Relaxed point defects in AlTe (P-3m1)

Each is one defect in a periodic cell, named by the atoms that it adds and removes. Nearby atoms may have rearranged, and its site needn't be the most stable one. Unless it was free, the lattice is the bulk crystal's, which may come from another functional.

One Al vacancy (Al35Te36), relaxed in r2SCAN+rVV10:
71
Lattice="-12.3025 0 0 6.1512 -10.6543 0 -18.4537 10.6543 17.2603" pbc="T T T"
Al 0 -7.103 1.222
Al -8.227 -7.013 1.256
Al -4.075 -7.013 1.256
Al -10.187 -3.618 1.256
Al -6.151 -3.551 1.347
Al -2.115 -3.618 1.256
Al -8.111 -0.023 1.256
Al -4.191 -0.023 1.256
Te -6.151 -8.5 1.954
Te -10.437 -1.077 1.954
Te -1.865 -1.077 1.954
Te -2.046 -8.284 2.472
Te 2.046 -8.284 2.472
Te 0 -4.741 2.472
Te -8.184 -4.725 2.643
Te -4.119 -4.725 2.643
Te -6.151 -1.204 2.643
Te -10.255 -5.921 6.122
Te -6.151 -5.933 6.085
Te -2.047 -5.921 6.122
Te -12.302 -2.36 6.061
Te -8.214 -2.361 6.085
Te -4.089 -2.361 6.085
Te -14.346 1.18 6.061
Te -10.259 1.18 6.061
Te -6.151 1.188 6.122
Al -6.151 -3.551 7.314
Al -14.339 -3.536 7.344
Al -10.266 -3.536 7.344
Al -16.383 0.005 7.344
Al -12.302 0 7.34
Al -8.222 0.005 7.344
Al -14.347 3.531 7.344
Al -10.258 3.531 7.344
Al -18.454 3.551 7.376
Al -6.151 -3.551 9.869
Al -14.347 -3.531 9.901
Al -10.258 -3.531 9.901
Al -16.383 -0.005 9.901
Al -12.302 0 9.905
Al -8.222 -0.005 9.901
Al -14.339 3.536 9.901
Al -10.266 3.536 9.901
Al -18.454 3.551 9.931
Te -18.454 -1.188 11.123
Te -22.558 5.921 11.123
Te -14.35 5.921 11.123
Te -14.346 -1.18 11.184
Te -10.259 -1.18 11.184
Te -20.516 2.361 11.16
Te -16.391 2.361 11.16
Te -12.302 2.36 11.184
Te -18.454 5.933 11.16
Te -18.454 1.204 14.601
Te -20.486 4.725 14.601
Te -16.421 4.725 14.601
Te -24.605 4.741 14.772
Te -26.65 8.284 14.772
Te -22.559 8.284 14.772
Te -22.74 1.077 15.289
Te -14.168 1.077 15.289
Te -18.454 8.5 15.289
Al -18.454 3.551 15.896
Al -20.414 0.023 15.987
Al -16.494 0.023 15.987
Al -22.489 3.618 15.987
Al -14.418 3.618 15.987
Al -20.529 7.013 15.987
Al -16.378 7.013 15.987
Al -24.605 7.103 16.022
Al -12.302 0 17.251
